Relaxed point defects in CuGa3TeS4 (P1)

Each is one defect in a periodic cell, named by the atoms that it adds and removes. Nearby atoms may have rearranged, and its site needn't be the most stable one. Unless it was free, the lattice is the bulk crystal's, which may come from another functional.

One S vacancy (Cu6Ga18S23Te6, charge +2), loosely relaxed in r2SCAN:
53
Lattice="2.3291 -3.683 -9.2459 -7.9196 4.6479 -4.6206 1.7246 12.972 -0.0124" pbc="T T T"
Ga -5.694 4.398 -11.819
S -4.68 6.414 -11.796
Ga -4.809 10.921 -11.792
S -3.796 12.924 -11.804
Ga -1.648 12.53 -11.153
Ga -2.538 6.102 -11.137
S -2.171 1.481 -10.892
S -1.412 8.015 -10.894
Cu -0.208 0.603 -10.273
Cu -4.925 14.125 -10.198
Cu -5.707 7.608 -10.142
Cu 0.713 7.727 -10.124
S -5.631 3.217 -9.892
S -4.846 9.721 -9.883
S 1.821 9.715 -9.894
Te -2.562 4.542 -9.005
Te -1.727 11.096 -8.97
Ga -6.712 4.393 -8.286
Ga 0.775 10.906 -8.276
Ga -5.812 10.928 -8.238
S 0.018 0.091 -8.085
S -5.759 6.557 -8.081
S 0.872 6.644 -8.068
S -4.908 13.091 -8.095
Ga -0.327 4.732 -7.811
S -3.405 1.789 -7.183
Ga -3.605 6.236 -7.181
S -2.555 8.239 -7.202
Ga -2.708 12.753 -7.191
Ga -0.39 7.98 -6.555
Ga -1.271 1.396 -6.542
S -5.881 9.821 -6.263
S 0.813 9.844 -6.255
S -4.971 16.322 -6.278
S 0.034 3.258 -6.244
Cu -4.538 2.959 -5.555
Cu -3.697 9.459 -5.617
S -3.489 5.01 -5.289
S -2.709 11.536 -5.278
Te -7.048 6.431 -4.356
Te -6.336 12.915 -4.389
Te 0.432 12.896 -4.405
Te -0.437 6.473 -4.348
Ga -4.541 6.191 -3.682
Ga -3.785 12.719 -3.683
S -3.69 8.448 -3.509
S -2.794 14.87 -3.484
Ga -1.435 8.518 -3.229
Ga -2.306 1.558 -2.604
S -1.212 3.557 -2.646
S -0.386 10.226 -2.425
Ga 0.927 3.223 -1.908
Ga 1.829 9.748 -1.901

One S vacancy (Cu6Ga18S23Te6, charge -2), loosely relaxed in r2SCAN:
53
Lattice="2.3291 -3.683 -9.2459 -7.9196 4.6479 -4.6206 1.7246 12.972 -0.0124" pbc="T T T"
Ga -4.82 10.846 -11.863
S -4.859 6.408 -11.817
S -3.854 12.899 -11.778
Ga -1.629 12.588 -11.254
Ga -2.526 6.632 -11.122
S -2.25 1.563 -10.901
Cu -0.096 1.188 -10.167
Cu 1.262 7.637 -10.082
S -5.782 3.199 -9.896
S 0.961 3.23 -9.888
S -4.906 9.656 -9.921
S 1.822 9.794 -9.942
Te -2.646 4.653 -9.068
Te -1.768 11.048 -9.118
Ga -6.791 4.416 -8.279
Ga -0.189 4.4 -8.322
Ga -5.877 10.872 -8.283
Ga 0.694 10.891 -8.315
S -0.102 0.067 -8.104
S -5.826 6.569 -8.089
S 0.85 6.563 -8.099
S -4.945 13.027 -8.097
S -3.471 1.701 -7.262
S -2.546 8.229 -7.253
Ga 2.124 -0.217 -7.182
Ga -3.579 6.215 -7.247
Ga -2.74 12.631 -7.186
Ga -1.331 1.403 -6.575
Ga -0.408 7.883 -6.568
S -0.188 3.325 -6.304
S -5.818 9.786 -6.292
S 0.76 9.793 -6.328
S -5.01 16.286 -6.309
Cu -4.542 2.982 -5.664
Cu 1.984 2.949 -5.584
Cu -3.624 9.393 -5.592
Cu 2.913 9.434 -5.556
S -3.576 5.072 -5.309
S -2.695 11.456 -5.335
Te -0.452 6.457 -4.375
Te 0.347 12.988 -4.36
Te -7.069 6.46 -4.331
Te -5.958 12.944 -4.237
Ga -4.53 6.331 -3.666
S -3.619 8.45 -3.466
S -2.725 15.077 -3.543
Ga -3.193 12.411 -3.037
Ga -2.367 1.747 -2.617
Ga -1.497 8.082 -2.585
S -1.234 3.684 -2.511
S -0.34 10.045 -2.53
Ga 0.906 3.247 -1.884
Ga 1.822 9.646 -1.812

One S vacancy (Cu6Ga18S23Te6, charge -1, atomic moments summing to 0.7 μB), loosely relaxed in r2SCAN:
53
Lattice="2.3291 -3.683 -9.2459 -7.9196 4.6479 -4.6206 1.7246 12.972 -0.0124" pbc="T T T"
Ga -5.715 4.454 -11.8
S -4.735 6.448 -11.798
Ga -4.832 10.875 -11.826
S -3.837 12.901 -11.776
Ga -2.4 6.518 -11.238
Ga -1.636 12.55 -11.22
S -2.241 1.516 -10.91
Cu -0.085 1.152 -10.174
Cu -4.971 14.105 -10.173
Cu 1.306 7.574 -10.026
S -5.727 3.219 -9.892
S 0.939 3.211 -9.902
S -4.86 9.673 -9.901
S 1.742 9.746 -9.943
Te -2.582 4.748 -9.104
Te -1.75 11.086 -9.032
Ga -6.76 4.422 -8.283
Ga -0.148 4.394 -8.307
Ga -5.866 10.887 -8.274
Ga 0.731 10.912 -8.282
S -0.031 0.083 -8.087
S -5.806 6.579 -8.092
S 0.859 6.555 -8.054
S -4.943 13.057 -8.084
S -3.441 1.74 -7.22
Ga -3.576 6.24 -7.231
S -2.543 8.253 -7.22
Ga -2.75 12.696 -7.156
Ga -1.292 1.402 -6.561
Ga -0.402 7.904 -6.544
S -0.139 3.323 -6.3
S -5.843 9.79 -6.288
S 0.786 9.802 -6.302
S -5.008 16.302 -6.303
Cu -4.553 2.974 -5.604
Cu 2.031 2.964 -5.588
Cu -3.662 9.421 -5.587
S -3.563 5.049 -5.31
S -2.715 11.488 -5.283
Te -0.442 6.45 -4.37
Te 0.374 12.961 -4.371
Te -7.077 6.463 -4.347
Te -6.146 12.941 -4.324
Ga -4.551 6.278 -3.671
S -3.621 8.417 -3.486
S -2.785 14.945 -3.516
Ga -3.627 12.438 -3.283
Ga -2.375 1.677 -2.619
Ga -1.484 8.073 -2.587
S -0.404 10.078 -2.565
S -1.271 3.64 -2.54
Ga 0.883 3.245 -1.912
Ga 1.77 9.714 -1.871

One Te vacancy (Cu6Ga18S24Te5, charge +2), relaxed in r2SCAN:
53
Lattice="2.3291 -3.683 -9.2459 -7.9196 4.6479 -4.6206 1.7246 12.972 -0.0124" pbc="T T T"
S -4.632 6.417 -11.935
Ga -4.852 10.923 -11.864
S -3.817 12.938 -11.86
Ga -1.7 12.488 -11.187
Ga -2.515 6.059 -11.08
S -1.315 7.951 -10.911
S -2.309 1.49 -10.82
Cu -0.109 1.239 -10.153
Cu 0.864 7.677 -10.171
S -4.859 9.671 -9.956
S -5.7 3.226 -9.914
S 0.935 3.254 -9.9
S 1.946 9.703 -9.852
Te -1.711 11.078 -8.997
Te -2.613 4.595 -8.932
Ga -0.084 4.451 -8.268
Ga -5.829 10.945 -8.345
Ga 0.797 10.862 -8.292
Ga -6.789 4.32 -8.222
S -0.042 0.132 -8.076
S -5.784 6.5 -8.132
S 0.858 6.601 -8.095
S -4.905 13.087 -8.127
S -3.464 1.767 -7.193
Ga -3.558 6.297 -7.18
S -2.544 8.278 -7.19
Ga -2.727 12.707 -7.206
Ga 1.869 0.173 -6.784
Ga -0.376 7.917 -6.555
Ga -1.334 1.433 -6.521
S -5.853 9.78 -6.355
S -0.104 3.318 -6.279
S 0.78 9.827 -6.277
S -5.019 16.299 -6.225
Cu 2.068 2.887 -5.649
Cu -3.685 9.442 -5.579
Cu 2.949 9.46 -5.62
Cu -4.589 2.875 -5.55
S -3.753 5.024 -5.301
S -2.708 11.503 -5.292
Te -0.449 6.486 -4.361
Te -6.21 12.922 -4.38
Te 0.383 12.906 -4.384
Ga -3.715 12.715 -3.665
Ga -4.101 6.154 -3.468
S -3.648 8.406 -3.467
S -2.753 14.873 -3.454
Ga -1.396 8.157 -2.564
S -0.382 10.148 -2.556
Ga -2.293 1.525 -2.543
Ga 0.865 3.452 -2.516
S -1.326 3.58 -2.449
Ga 1.762 9.726 -1.921

One Te vacancy (Cu6Ga18S24Te5, charge -2), loosely relaxed in r2SCAN:
53
Lattice="2.3291 -3.683 -9.2459 -7.9196 4.6479 -4.6206 1.7246 12.972 -0.0124" pbc="T T T"
Ga -4.866 10.933 -11.838
S -3.841 12.94 -11.848
Ga -4.906 3.975 -11.688
S -4.66 6.307 -11.746
Ga -2.477 6.17 -11.188
Ga -1.661 12.646 -11.174
S -2.272 1.562 -11.138
S -1.307 8.073 -10.912
Cu -0.177 1.115 -10.226
Cu 0.855 7.648 -10.196
S 0.895 3.191 -9.955
S -4.893 9.702 -9.938
S 1.867 9.707 -9.864
S -5.711 3.07 -9.748
Te -2.562 4.681 -9
Te -1.747 11.157 -9.01
Ga -0.084 4.378 -8.303
Ga -5.931 10.856 -8.272
Ga 0.787 10.954 -8.298
Ga -6.708 4.408 -8.246
S 0.038 0.05 -8.106
S -5.79 6.553 -8.137
S 0.846 6.56 -8.11
S -4.971 13.044 -8.112
Ga -3.658 6.248 -7.198
S -2.576 8.257 -7.207
Ga -2.739 12.814 -7.237
S -3.392 1.823 -7.123
Ga -1.191 1.332 -6.626
Ga -0.432 7.879 -6.564
S -0.082 3.293 -6.314
S -5.84 9.827 -6.296
S 0.734 9.793 -6.314
S -5.047 16.301 -6.231
Ga -6.734 7.651 -6.082
Cu 2.083 2.935 -5.609
Cu 2.884 9.409 -5.604
Cu -3.666 9.551 -5.61
Cu -4.546 3.054 -5.542
S -2.664 11.615 -5.316
S -3.879 5.235 -5.205
Te -0.534 6.391 -4.404
Te -6.2 12.932 -4.354
Te -1.282 0.001 -4.349
Ga -5.404 6.632 -3.976
Ga -3.656 12.823 -3.677
S -3.734 8.501 -3.525
S -2.705 14.955 -3.446
Ga -1.566 8.056 -2.639
S -0.449 10.049 -2.57
Ga -2.193 1.661 -2.514
S -1.029 3.542 -2.279
Ga 1.725 9.726 -1.935

One Te vacancy (Cu6Ga18S24Te5, charge +1, atomic moments summing to 0.7 μB), relaxed in r2SCAN:
53
Lattice="2.3291 -3.683 -9.2459 -7.9196 4.6479 -4.6206 1.7246 12.972 -0.0124" pbc="T T T"
S -4.592 6.399 -11.989
Ga -4.853 10.902 -11.859
S -3.829 12.919 -11.865
Ga -1.712 12.47 -11.194
Ga -2.5 6.02 -11.107
S -1.318 7.921 -10.907
S -2.423 1.522 -10.819
Cu 0.857 7.652 -10.159
Cu -0.237 1.3 -10.12
S -4.851 9.652 -9.966
S -5.71 3.223 -9.924
S 0.931 3.239 -9.916
S 1.912 9.682 -9.826
Te -1.718 11.08 -8.984
Te -2.594 4.583 -8.948
Ga -0.086 4.433 -8.287
Ga -5.757 10.942 -8.298
Ga 0.802 10.878 -8.271
Ga -6.729 4.351 -8.202
S -5.734 6.46 -8.107
S 0.854 6.581 -8.087
S -4.874 13.112 -8.138
S -0.052 0.146 -8.04
S -3.448 1.771 -7.159
Ga -3.585 6.264 -7.184
S -2.551 8.247 -7.182
Ga -2.717 12.717 -7.19
Ga 1.861 0.236 -6.728
Ga -0.388 7.908 -6.555
Ga -1.321 1.432 -6.483
S -0.068 3.307 -6.296
S -5.861 9.811 -6.342
S 0.769 9.823 -6.265
S -5.013 16.305 -6.206
Cu 2.096 2.8 -5.667
Cu -3.718 9.446 -5.606
Cu 2.947 9.474 -5.644
Cu -4.594 2.876 -5.521
S -3.668 4.985 -5.285
S -2.686 11.5 -5.285
Te -0.387 6.484 -4.363
Te -6.213 12.914 -4.386
Te 0.405 12.953 -4.32
Ga -3.721 12.685 -3.66
Ga -4.058 6.11 -3.457
S -3.617 8.374 -3.48
S -2.779 14.84 -3.444
Ga 0.739 3.728 -3.009
Ga -1.37 8.143 -2.582
Ga -2.304 1.575 -2.485
S -0.362 10.139 -2.543
S -1.45 3.606 -2.313
Ga 1.793 9.727 -1.918

One Te vacancy (Cu6Ga18S24Te5, charge -1, atomic moments summing to 0.6 μB), loosely relaxed in r2SCAN:
53
Lattice="2.3291 -3.683 -9.2459 -7.9196 4.6479 -4.6206 1.7246 12.972 -0.0124" pbc="T T T"
Ga -5.192 4.118 -11.938
Ga -4.86 10.92 -11.86
S -3.807 12.915 -11.868
S -4.656 6.349 -11.778
Ga -1.668 12.573 -11.152
Ga -2.497 6.157 -11.11
S -2.312 1.526 -10.912
S -1.317 8.063 -10.888
Cu -0.126 1.124 -10.204
Cu -5.815 7.589 -10.222
Cu 0.863 7.65 -10.206
Cu -4.957 14.075 -10.232
S -5.637 3.121 -9.913
S 0.877 3.207 -9.932
S -4.855 9.7 -9.948
S 1.924 9.697 -9.912
Te -1.682 11.132 -8.967
Te -2.592 4.699 -8.907
Ga -6.674 4.394 -8.354
Ga -0.091 4.414 -8.281
Ga -5.904 10.846 -8.289
Ga 0.863 10.915 -8.316
S 0.192 0.012 -8.117
S -5.801 6.566 -8.137
S 0.853 6.582 -8.108
S -4.926 13.029 -8.127
Ga -2.708 12.787 -7.204
S -3.356 1.802 -7.101
Ga -3.69 6.309 -7.114
S -2.582 8.289 -7.141
Ga -1.138 1.336 -6.623
Ga -0.413 7.905 -6.555
S -4.99 16.277 -6.351
S -0.06 3.297 -6.306
S -5.86 9.798 -6.297
S 0.8 9.793 -6.323
Cu -4.547 3.069 -5.547
Cu -3.709 9.52 -5.529
S -2.684 11.58 -5.285
S -4.005 5.287 -5.118
Te -1.267 -0.045 -4.397
Te -0.51 6.416 -4.407
Te -6.213 12.934 -4.39
Ga -3.698 12.789 -3.665
Ga -5.281 6.522 -3.547
S -2.735 14.931 -3.46
S -3.743 8.477 -3.431
Ga -2.242 1.608 -2.582
Ga -1.536 8.067 -2.619
S -0.433 10.058 -2.582
S -1.231 3.598 -2.494
Ga 1.747 9.717 -1.978
Ga 0.917 3.12 -1.7

One Te vacancy (Cu6Ga18S24Te5, charge -3, atomic moments summing to 0.7 μB), loosely relaxed in r2SCAN:
53
Lattice="2.3291 -3.683 -9.2459 -7.9196 4.6479 -4.6206 1.7246 12.972 -0.0124" pbc="T T T"
Ga -5.181 3.926 -12.034
Ga -4.857 10.94 -11.852
S -4.619 6.281 -11.839
S -3.825 12.946 -11.838
Ga -2.483 6.122 -11.208
Ga -1.663 12.613 -11.128
S -2.26 1.503 -10.969
S -1.319 8.053 -10.894
Cu -5.783 7.501 -10.281
Cu -0.141 1.086 -10.195
Cu 0.855 7.671 -10.193
S -4.899 9.697 -9.97
S 0.907 3.197 -9.948
S 1.847 9.748 -9.875
S -5.66 3.122 -9.822
Te -2.554 4.656 -9.008
Te -1.765 11.109 -8.976
Ga -6.648 4.421 -8.31
Ga -0.087 4.381 -8.303
Ga -5.874 10.855 -8.254
Ga 0.778 10.973 -8.285
S -5.763 6.555 -8.165
S -0.02 0.084 -8.081
S 0.853 6.572 -8.109
S -4.948 13.077 -8.109
Ga -3.676 6.232 -7.19
S -2.57 8.24 -7.177
Ga -2.742 12.816 -7.229
S -3.433 1.839 -7.114
Ga -1.236 1.364 -6.6
Ga -0.417 7.889 -6.557
S -0.054 3.29 -6.316
S -5.825 9.825 -6.301
S 0.765 9.799 -6.311
S -5.037 16.358 -6.25
Ga -6.892 7.637 -5.971
Cu -3.676 9.527 -5.586
Cu 2.93 9.466 -5.594
Cu -4.565 3.064 -5.524
S -2.683 11.609 -5.313
S -3.829 5.215 -5.196
Te -0.474 6.429 -4.384
Te -6.196 12.935 -4.381
Te -1.269 0.015 -4.343
Ga -5.337 6.511 -3.77
Ga -3.678 12.792 -3.658
S -3.648 8.498 -3.49
S -2.76 14.93 -3.441
Ga -1.523 8.094 -2.62
S -0.404 10.083 -2.551
Ga -2.232 1.69 -2.542
S -1.16 3.606 -2.431
Ga 1.768 9.771 -1.933

One Ga vacancy (Cu6Ga17S24Te6, charge -3), loosely relaxed in r2SCAN:
53
Lattice="2.3291 -3.683 -9.2459 -7.9196 4.6479 -4.6206 1.7246 12.972 -0.0124" pbc="T T T"
Ga -5.749 4.443 -11.825
S -4.706 6.426 -11.758
S -3.848 12.873 -11.81
Ga -2.503 6.001 -11.229
Ga -1.68 12.558 -11.18
S -2.217 1.474 -10.936
S -1.365 7.953 -10.92
Cu 0.855 7.579 -10.21
Cu -0.04 1.178 -10.134
S -5.718 3.213 -9.914
S 0.976 3.172 -9.906
S -4.827 9.715 -9.925
S 1.757 9.695 -9.881
Te -2.552 4.63 -8.986
Te -1.729 11.122 -8.988
Ga 0.004 4.257 -8.325
Ga -6.717 4.402 -8.258
Ga 0.77 10.91 -8.257
S -0.027 0.096 -8.053
S 0.827 6.532 -8.107
S -5.79 6.571 -8.086
S -4.899 13.079 -8.083
Ga 3.001 6.22 -7.25
Ga -3.548 6.258 -7.21
S -2.518 8.256 -7.181
Ga -2.746 12.771 -7.203
S -3.364 1.767 -7.146
Ga -0.374 7.776 -6.456
Ga -1.204 1.441 -6.436
S -5.828 9.795 -6.37
S 0.781 9.759 -6.322
S -4.883 16.299 -6.288
S -0.117 3.392 -6.196
Cu 2.059 2.997 -5.554
Cu 2.942 9.444 -5.566
Cu -4.464 2.984 -5.535
Cu -3.701 9.418 -5.549
S -3.552 5.098 -5.269
S -2.712 11.529 -5.309
Te -7.091 6.467 -4.361
Te -6.218 12.949 -4.422
Te 0.395 12.872 -4.344
Te -0.48 6.764 -4.154
Ga 1.939 6.268 -3.749
Ga -4.552 6.359 -3.653
Ga -3.748 12.711 -3.665
S -3.658 8.431 -3.479
S -2.769 14.884 -3.465
S -0.348 10.211 -2.584
Ga -2.297 1.584 -2.545
S -1.285 3.595 -2.549
Ga 1.681 9.838 -1.968
Ga 0.882 3.272 -1.927

One Ga vacancy (Cu6Ga17S24Te6, charge -2, atomic moments summing to 0.7 μB), loosely relaxed in r2SCAN:
53
Lattice="2.3291 -3.683 -9.2459 -7.9196 4.6479 -4.6206 1.7246 12.972 -0.0124" pbc="T T T"
Ga -5.743 4.436 -11.827
S -4.723 6.432 -11.76
S -3.847 12.877 -11.806
Ga -2.528 5.992 -11.232
Ga -1.675 12.56 -11.183
S -2.218 1.477 -10.932
S -1.357 7.929 -10.934
Cu 0.878 7.496 -10.286
Cu -4.966 14.098 -10.186
Cu -0.039 1.191 -10.14
S -5.705 3.21 -9.915
S 0.986 3.171 -9.885
S -4.92 9.728 -9.899
S 1.764 9.652 -9.935
Te -2.563 4.624 -8.989
Te -1.736 11.096 -9.009
Ga -0.027 4.264 -8.325
Ga -6.704 4.405 -8.269
Ga 0.772 10.879 -8.298
S -0.027 0.074 -8.078
S 0.813 6.535 -8.074
S -5.781 6.569 -8.076
S -4.886 13.077 -8.082
S -3.38 1.76 -7.158
Ga 2.998 6.234 -7.228
Ga -3.542 6.253 -7.208
S -2.525 8.26 -7.181
Ga -2.721 12.742 -7.204
Ga -1.221 1.424 -6.49
Ga -0.385 7.841 -6.449
S -5.849 9.8 -6.337
S 0.799 9.792 -6.328
S -4.897 16.304 -6.286
S -0.137 3.373 -6.197
Cu -3.711 9.421 -5.561
Cu -4.456 3.011 -5.545
Cu 2.041 2.976 -5.549
S -3.505 5.1 -5.257
S -2.702 11.519 -5.305
Te -7.097 6.453 -4.363
Te -6.212 12.935 -4.39
Te 0.417 12.915 -4.355
Te -0.514 7.018 -3.992
Ga -4.556 6.344 -3.654
Ga 1.927 6.293 -3.687
Ga -3.726 12.717 -3.668
S -3.688 8.431 -3.492
S -2.763 14.893 -3.475
Ga -2.291 1.609 -2.568
S -1.276 3.618 -2.552
S -0.311 10.082 -2.634
Ga 0.882 3.262 -1.92
Ga 1.755 9.787 -1.941

One interstitial S atom (Cu6Ga18S25Te6, charge -2), loosely relaxed in r2SCAN:
55
Lattice="2.3291 -3.683 -9.2459 -7.9196 4.6479 -4.6206 1.7246 12.972 -0.0124" pbc="T T T"
S -4.639 6.231 -11.757
S -3.878 12.959 -11.742
Ga -5.039 3.996 -11.532
Ga -1.759 12.352 -11.173
S -1.5 0.364 -11.119
Ga -2.481 6.045 -11.128
S -3.29 2.582 -10.982
S -1.401 7.997 -10.929
Cu -5.77 7.556 -10.235
Cu 0.79 7.765 -10.242
Cu 0.39 1.11 -9.973
S 0.826 3.318 -9.953
S -4.89 9.72 -9.967
S 1.63 9.928 -9.999
S -5.951 3.227 -9.613
Te -2.547 4.723 -8.85
Te -1.834 11.045 -8.905
Ga -0.059 4.51 -8.253
Ga -5.853 10.943 -8.313
Ga 0.721 11.071 -8.274
S -5.71 6.606 -8.093
S 0.854 6.703 -8.135
S -4.973 13.105 -8.064
S 0.061 0.106 -7.938
S -3.428 1.835 -7.215
Ga 3.026 6.312 -7.246
S -2.553 8.285 -7.158
Ga -2.744 12.813 -7.224
Ga -3.552 6.278 -7.078
Ga -1.238 1.437 -6.578
Ga -0.376 8.017 -6.551
S -0.012 3.354 -6.314
S -5.76 9.921 -6.313
S 0.743 9.926 -6.284
S -5.129 16.337 -6.205
Cu -4.657 2.975 -5.623
Cu -3.629 9.538 -5.595
Cu 2.864 9.479 -5.523
S -2.655 11.567 -5.332
S -3.589 5.024 -5.185
Te -7.19 6.473 -4.646
Te -0.437 6.539 -4.415
Te -6.359 12.884 -4.383
Te -1.453 0.317 -4.231
Ga -4.744 6.326 -3.743
Ga -3.831 12.612 -3.745
S -3.087 14.723 -3.652
Ga 0.971 -0.08 -3.529
S -3.631 8.513 -3.546
S -1.023 3.867 -2.665
Ga -1.488 8.172 -2.641
S -0.442 10.174 -2.591
Ga -2.627 2.151 -2.482
Ga 1.013 3.369 -2.016
Ga 1.685 9.762 -1.904

One interstitial S atom (Cu6Ga18S25Te6, charge -1, atomic moments summing to 0.7 μB), loosely relaxed in r2SCAN:
55
Lattice="2.3291 -3.683 -9.2459 -7.9196 4.6479 -4.6206 1.7246 12.972 -0.0124" pbc="T T T"
S -4.656 6.294 -11.764
S -3.874 12.952 -11.728
Ga -5.174 4.1 -11.542
S -1.561 0.444 -11.172
Ga -2.476 6.091 -11.205
Ga -1.762 12.298 -11.195
S -1.373 8.018 -10.955
S -3.255 2.814 -10.885
Cu -5.788 7.584 -10.212
Cu 0.81 7.786 -10.235
Cu 0.312 1.103 -9.952
S 0.84 3.294 -9.976
S 1.646 9.95 -9.998
S -4.876 9.718 -9.942
S -5.971 3.225 -9.621
Te -2.53 4.735 -8.937
Te -1.818 11.035 -8.914
Ga -0.024 4.464 -8.268
Ga -5.864 10.92 -8.292
Ga 0.725 11.053 -8.251
S -5.752 6.594 -8.081
S 0.847 6.673 -8.142
S -4.975 13.085 -8.059
S 0.063 0.1 -7.92
S -2.539 8.217 -7.252
Ga -2.738 12.817 -7.253
S -3.414 1.842 -7.231
Ga 3.022 6.299 -7.227
Ga -3.63 6.258 -7.08
Ga -0.375 7.98 -6.552
Ga -1.241 1.437 -6.549
S -0.032 3.365 -6.303
S -5.758 9.891 -6.286
S 0.74 9.896 -6.274
S -5.124 16.331 -6.209
Cu -3.592 9.501 -5.697
Cu -4.65 2.978 -5.64
Cu 2.858 9.461 -5.509
S -2.646 11.549 -5.374
S -3.59 5.026 -5.192
Te -7.162 6.398 -4.528
Te -0.446 6.514 -4.405
Te -6.349 12.896 -4.373
Te -1.482 0.315 -4.223
Ga -3.809 12.604 -3.782
Ga -4.644 6.358 -3.676
S -3.06 14.723 -3.672
S -3.598 8.536 -3.599
Ga 0.932 -0.101 -3.528
Ga -1.46 8.178 -2.652
S -1.012 3.835 -2.576
S -0.43 10.18 -2.587
Ga -2.641 2.172 -2.483
Ga 1.026 3.323 -1.926
Ga 1.691 9.753 -1.9

One interstitial Te atom (Cu6Ga18S24Te7, charge -2), loosely relaxed in r2SCAN:
55
Lattice="2.3291 -3.683 -9.2459 -7.9196 4.6479 -4.6206 1.7246 12.972 -0.0124" pbc="T T T"
Te -4.581 6.487 -12.657
Ga -4.858 10.809 -11.966
S -3.763 12.768 -12.013
Ga -5.73 4.131 -11.644
Ga -2.457 6.159 -11.366
Ga -1.61 12.54 -11.26
S -1.2 8.022 -11.035
S -2.206 1.491 -10.912
Cu 0.93 7.618 -10.251
Cu -0.081 1.146 -10.106
S -4.774 9.591 -10.075
S -5.68 5.653 -10.011
S -5.662 2.581 -9.942
S 0.88 3.257 -9.921
S 1.86 9.722 -9.938
Te -2.719 4.807 -9.094
Te -1.732 11.08 -9.095
Ga -6.554 4.182 -8.574
Ga -0.264 4.45 -8.359
Ga -5.722 10.822 -8.433
Ga 0.752 10.868 -8.335
S 0.857 6.557 -8.167
S -4.873 12.991 -8.213
S -0.024 -0.001 -8.071
S -5.837 7.024 -7.635
S -3.349 1.775 -7.254
Ga -2.691 12.771 -7.324
Ga -3.707 6.43 -7.174
S -2.48 8.326 -7.199
Ga -0.364 7.857 -6.585
Ga -1.219 1.361 -6.54
S -6.584 3.389 -6.449
S -0.262 3.398 -6.341
S 0.786 9.758 -6.346
S -5.688 10.134 -6.318
Ga -6.916 8.241 -6.093
Cu 2.865 9.047 -5.801
Cu -4.448 3.029 -5.645
Cu -3.566 9.531 -5.59
S -2.561 11.601 -5.389
Cu 1.748 3.194 -5.282
S -3.462 5.115 -5.319
Te -6.06 13.025 -4.559
Te -0.343 6.41 -4.417
Te -1.256 -0.015 -4.335
Te -7.031 6.339 -4.302
Ga -3.563 12.809 -3.766
Ga -4.51 6.264 -3.668
S -3.48 8.406 -3.525
S -2.618 14.971 -3.539
Ga -2.099 1.697 -2.568
Ga -1.314 8.069 -2.636
S -0.304 10.086 -2.635
S -1.137 3.726 -2.396
Ga 1.902 9.817 -2.071

One interstitial Cu atom (Cu7Ga18S24Te6, charge +1), loosely relaxed in r2SCAN:
55
Lattice="2.3291 -3.683 -9.2459 -7.9196 4.6479 -4.6206 1.7246 12.972 -0.0124" pbc="T T T"
Ga -5.728 4.444 -11.79
S -4.718 6.457 -11.768
Ga -4.867 10.935 -11.79
S -3.846 12.939 -11.777
Ga -2.568 6.098 -11.11
Ga -1.701 12.561 -11.126
S -2.238 1.497 -10.858
S -1.382 7.994 -10.862
Cu -0.076 1.199 -10.159
Cu -4.959 14.135 -10.153
Cu -5.803 7.639 -10.119
Cu 0.78 7.668 -10.126
S -5.696 3.239 -9.875
S -4.845 9.722 -9.875
S 1.801 9.738 -9.872
S 0.925 3.253 -9.846
Te -2.606 4.614 -8.942
Te -1.74 11.127 -8.943
Ga 0.772 10.961 -8.269
Ga -6.725 4.415 -8.238
Ga -0.109 4.475 -8.239
Ga -5.787 10.933 -8.228
S -0.004 0.15 -8.065
S -5.778 6.586 -8.045
S 0.84 6.619 -8.043
S -4.904 13.108 -8.05
Ga -3.564 6.276 -7.177
Ga -2.722 12.771 -7.154
S -3.408 1.8 -7.139
S -2.566 8.287 -7.124
Ga -0.387 7.993 -6.552
Ga -1.271 1.402 -6.492
S 0.804 9.875 -6.279
S -0.09 3.347 -6.212
S -5.861 9.851 -6.238
S -4.981 16.33 -6.242
Cu -4.557 2.945 -5.518
Cu -3.698 9.489 -5.512
S -3.571 5.045 -5.232
S -2.688 11.555 -5.243
Cu -1.439 4.382 -4.691
Te -7.074 6.474 -4.346
Te -0.364 6.666 -4.294
Te 0.418 12.939 -4.337
Te -6.229 12.96 -4.328
Ga -4.584 6.291 -3.582
Ga -3.727 12.745 -3.625
S -3.645 8.454 -3.414
S -2.79 14.917 -3.434
Ga -2.332 1.596 -2.552
S -1.276 3.628 -2.532
Ga -1.477 8.206 -2.467
S -0.401 10.176 -2.491
Ga 0.934 3.275 -1.897
Ga 1.759 9.777 -1.865

One interstitial Ga atom (Cu6Ga19S24Te6, charge +3), loosely relaxed in r2SCAN:
55
Lattice="2.3291 -3.683 -9.2459 -7.9196 4.6479 -4.6206 1.7246 12.972 -0.0124" pbc="T T T"
Ga -5.738 4.423 -11.786
S -4.759 6.453 -11.791
Ga -4.854 10.931 -11.805
S -3.857 12.941 -11.798
Ga -2.606 6.136 -11.123
Ga -1.727 12.547 -11.127
S -1.393 8.003 -10.857
S -2.262 1.489 -10.843
Cu -0.117 1.22 -10.15
Cu 0.78 7.666 -10.176
Cu -4.972 14.113 -10.167
Cu -5.801 7.615 -10.123
S -5.696 3.209 -9.886
S -4.86 9.694 -9.898
S 1.812 9.743 -9.893
S 0.901 3.254 -9.81
Te -2.653 4.578 -8.987
Te -1.754 11.097 -8.967
Ga -0.163 4.536 -8.276
Ga 0.746 10.945 -8.292
Ga -6.723 4.375 -8.247
Ga -5.687 10.896 -8.208
S -0.006 0.137 -8.087
S 0.842 6.625 -8.08
S -4.919 13.095 -8.063
S -5.774 6.565 -8.047
Ga -3.549 6.287 -7.264
S -3.423 1.782 -7.176
Ga -2.735 12.741 -7.171
S -2.611 8.303 -7.125
Ga -0.412 8.031 -6.69
Ga -1.328 1.295 -6.516
Ga -6.905 7.909 -6.497
S 0.791 9.867 -6.29
S -0.14 3.33 -6.197
S -5.878 9.871 -6.206
S -4.988 16.32 -6.244
Cu -4.579 2.881 -5.549
Cu -3.714 9.514 -5.498
S -3.588 5.011 -5.238
S -2.684 11.555 -5.246
Ga -1.4 4.527 -4.647
Te -7.101 6.43 -4.366
Te -0.273 6.847 -4.296
Te -6.253 12.936 -4.336
Te 0.412 12.886 -4.346
Ga -3.761 12.721 -3.638
Ga -4.627 6.315 -3.525
S -2.829 14.904 -3.452
S -3.679 8.458 -3.413
Ga -2.415 1.517 -2.598
S -1.294 3.601 -2.527
S -0.4 10.158 -2.534
Ga -1.566 8.258 -2.386
Ga 1.757 9.758 -1.857
